Relaxed surfaces of ScLuSb2 (P-3m1)

Miller indices refer to the conventional cell with roughly a = 4.1 Å, c = 7.2 Å. A slab's termination, or an adsorbate's site, needn't be the most stable one. Unless it was free, the lattice is the bulk crystal's, which may come from another functional.

A (10-10) slab (4 Lu, 8 Sb and 4 Sc atoms), relaxed in r2SCAN+rVV10:
16
Lattice="4.1989 0 0 0 7.0702 0 0 0 28.5733" pbc="T T F"
Sb 0 5.387 7.687
Lu 2.099 3.664 8.889
Sc 2.099 6.951 8.934
Sb 0 1.727 9.942
Sb 2.099 5.362 11.353
Sc 0 0.01 12.471
Lu 0 3.521 12.472
Sb 2.099 1.705 13.672
Sb 0 5.365 14.901
Lu 2.099 3.549 16.101
Sc 2.099 7.06 16.102
Sb 0 1.708 17.22
Sb 2.099 5.344 18.632
Sc 0 0.119 19.64
Lu 0 3.407 19.684
Sb 2.099 1.683 20.887

A (10-12) slab (6 Lu, 12 Sb and 6 Sc atoms), relaxed in r2SCAN+rVV10:
24
Lattice="4.1989 0 0 0 10.1429 0 0 0 28.8451" pbc="T T F"
Sb 2.099 0.213 7.587
Lu 0 2.325 8.134
Sb 2.099 4.624 8.348
Sc 2.099 7.546 8.31
Sb 0 7.865 10.208
Sc 0 4.918 10.53
Lu 2.099 10.069 10.602
Sb 0 2.035 11.112
Sb 2.099 5.239 12.644
Sc 2.099 2.328 13.184
Lu 0 7.36 13.195
Sb 2.099 9.526 13.595
Sb 0 2.652 15.25
Lu 2.099 4.818 15.65
Sc 0 9.85 15.661
Sb 0 6.939 16.201
Sb 2.099 0 17.733
Lu 0 2.108 18.243
Sc 2.099 7.26 18.315
Sb 2.099 4.313 18.638
Sc 0 4.631 20.536
Sb 0 7.554 20.497
Lu 2.099 9.853 20.711
Sb 0 1.821 21.259

A (10-11) slab (10 Lu, 20 Sb and 10 Sc atoms), relaxed in r2SCAN+rVV10:
40
Lattice="8.223 0 0 -2.1441 8.1195 0 0 0 31.4085" pbc="T T F"
Sc 5.907 8.056 8.173
Sb 4.527 3.368 8.974
Sb 3.386 7.415 8.956
Lu 1.982 4.804 9.346
Lu 3.017 0.862 9.417
Sb 0.366 2.336 9.371
Sb -0.608 6.294 9.383
Sc 6.02 1.659 10.81
Sc 4.983 5.586 10.797
Sb 3.546 0.931 12.301
Sb 2.449 4.996 12.275
Lu 0.875 2.387 12.449
Lu -0.197 6.479 12.443
Sb 6.479 3.884 12.695
Sb 5.368 7.933 12.689
Sc 3.931 3.221 14.12
Sc 2.869 7.259 14.105
Sb 1.389 2.534 15.442
Sb 0.306 6.601 15.449
Lu 6.979 4.015 15.72
Lu 5.898 8.071 15.688
Sb 5.409 1.433 15.966
Sb 4.348 5.485 15.959
Sc 2.867 0.745 17.289
Sc 1.785 4.827 17.303
Sb 0.318 0.083 18.714
Sb -0.715 4.153 18.719
Lu 5.923 1.579 18.96
Lu 4.851 5.607 18.965
Sb 3.252 3.036 19.108
Sb 2.205 7.09 19.134
Sc 0.778 2.308 20.599
Sc -0.33 6.499 20.612
Sb 6.432 1.63 22.038
Lu 3.781 3.105 21.992
Sb 5.261 5.792 22.026
Lu 2.672 7.281 22.062
Sb 2.271 0.598 22.435
Sb 1.267 4.671 22.453
Sc 6.97 4.03 23.236

A (01-11) slab (10 Lu, 20 Sb and 10 Sc atoms), relaxed in r2SCAN+rVV10:
40
Lattice="8.223 0 0 2.1441 8.1195 0 0 0 31.4085" pbc="T T F"
Lu 5.351 7.254 8.081
Sb 6.862 2.529 8.93
Sb 7.978 6.584 8.901
Sc 0.041 0.065 9.444
Sb 2.592 1.556 9.415
Sc 1.069 3.987 9.374
Sb 3.563 5.514 9.423
Lu 5.241 0.846 10.809
Lu 6.277 4.794 10.792
Sb 8.919 4.163 12.228
Sb 7.831 0.1 12.255
Sc 3.236 5.674 12.439
Sc 2.168 1.585 12.453
Sb 5.79 7.157 12.74
Sb 4.681 3.108 12.751
Lu 7.325 2.419 14.12
Lu 8.391 6.458 14.105
Sb 1.756 1.706 15.386
Sb 2.838 5.768 15.389
Sc 4.285 3.212 15.724
Sc 5.363 7.269 15.684
Sb 5.748 0.656 16.023
Sb 6.81 4.713 16.019
Lu 1.257 4.023 17.303
Lu 2.324 8.061 17.288
Sb 3.859 3.324 18.669
Sb 4.967 7.373 18.657
Sc 5.336 0.776 18.956
Sc 6.412 4.807 18.97
Sb 7.896 2.261 19.154
Sb 8.952 6.318 19.18
Lu 2.263 1.515 20.599
Lu 3.372 5.687 20.617
Sb 4.912 0.805 21.994
Sc 7.463 2.296 21.965
Sb 6.085 4.966 21.986
Sc 8.579 6.494 22.035
Sb 1.67 3.896 22.508
Sb 2.786 7.951 22.478
Lu 4.298 3.227 23.327

A (20-21) slab (14 Lu, 28 Sb and 14 Sc atoms), relaxed in r2SCAN+rVV10:
56
Lattice="8.3978 0 0 2.0994 14.6004 0 0 0 27.5661" pbc="T T F"
Sb 2.097 5.482 7.816
Sb 6.301 5.48 7.839
Sc 2.096 14.564 8.194
Lu 4.197 3.489 8.532
Lu 8.4 3.505 8.613
Sb 2.159 1.374 9.111
Sb 6.241 1.381 9.116
Sc 4.189 6.668 9.435
Sc 8.407 6.685 9.432
Sb 2.099 12.199 9.552
Sb 6.298 12.27 9.556
Lu 4.26 10.319 10.4
Lu 8.336 10.321 10.407
Sb 2.101 8.238 10.877
Sb 6.297 8.181 10.878
Sc 4.264 13.66 11.096
Sc 8.332 13.664 11.095
Sb 4.197 4.524 11.366
Sb 8.399 4.556 11.392
Lu 2.083 2.469 12.004
Lu 6.313 2.478 12.023
Sb 4.199 0.437 12.736
Sb 8.396 0.406 12.734
Sc 2.11 5.931 12.868
Sc 6.287 5.916 12.899
Sb 4.197 11.44 13.134
Sb 8.4 11.448 13.14
Lu 2.096 9.372 13.777
Lu 6.302 9.358 13.789
Sb 4.201 7.29 14.432
Sb 8.396 7.283 14.426
Sc 2.11 12.814 14.667
Sc 6.288 12.799 14.699
Sb 2.099 3.693 14.83
Sb 6.3 3.724 14.832
Lu 8.383 1.653 15.543
Lu 4.215 1.662 15.562
Sb 4.201 14.207 16.2
Sb 8.397 14.174 16.174
Sc 4.134 5.07 16.47
Sc 8.463 5.067 16.471
Sb 2.101 10.549 16.688
Sb 6.297 10.493 16.689
Lu 4.138 8.412 17.166
Lu 8.459 8.41 17.159
Sb 2.1 6.461 18.011
Sb 6.299 6.532 18.014
Sc 8.388 12.046 18.134
Sc 4.209 12.063 18.131
Sb 8.456 2.75 18.45
Sb 4.139 2.757 18.456
Lu 2.102 0.641 19.034
Lu 6.296 0.625 18.953
Sc 6.302 4.167 19.372
Sb 2.097 13.251 19.727
Sb 6.301 13.249 19.75

A (01-12) slab (6 Lu, 12 Sb and 6 Sc atoms), relaxed in r2SCAN+rVV10:
24
Lattice="4.1989 0 0 0 10.1429 0 0 0 28.6719" pbc="T T F"
Sb 2.099 2.129 7.569
Sc 0 0.142 8.079
Lu 2.099 5.038 8.19
Sb 2.099 8.05 8.203
Sb 0 4.647 10.196
Lu 0 7.69 10.447
Sc 2.099 2.527 10.495
Sb 0 0.52 10.953
Sb 2.099 7.286 12.647
Lu 2.099 0.138 13.107
Sc 0 5.253 13.109
Sb 2.099 3.167 13.411
Sb 0 9.87 15.26
Lu 0 2.756 15.565
Sc 2.099 7.784 15.563
Sb 0 5.751 16.025
Sb 2.099 2.374 17.719
Sc 0 0.367 18.177
Lu 2.099 5.347 18.225
Sb 2.099 8.389 18.476
Sb 0 4.987 20.469
Lu 0 7.998 20.482
Sc 2.099 2.752 20.593
Sb 0 0.765 21.103
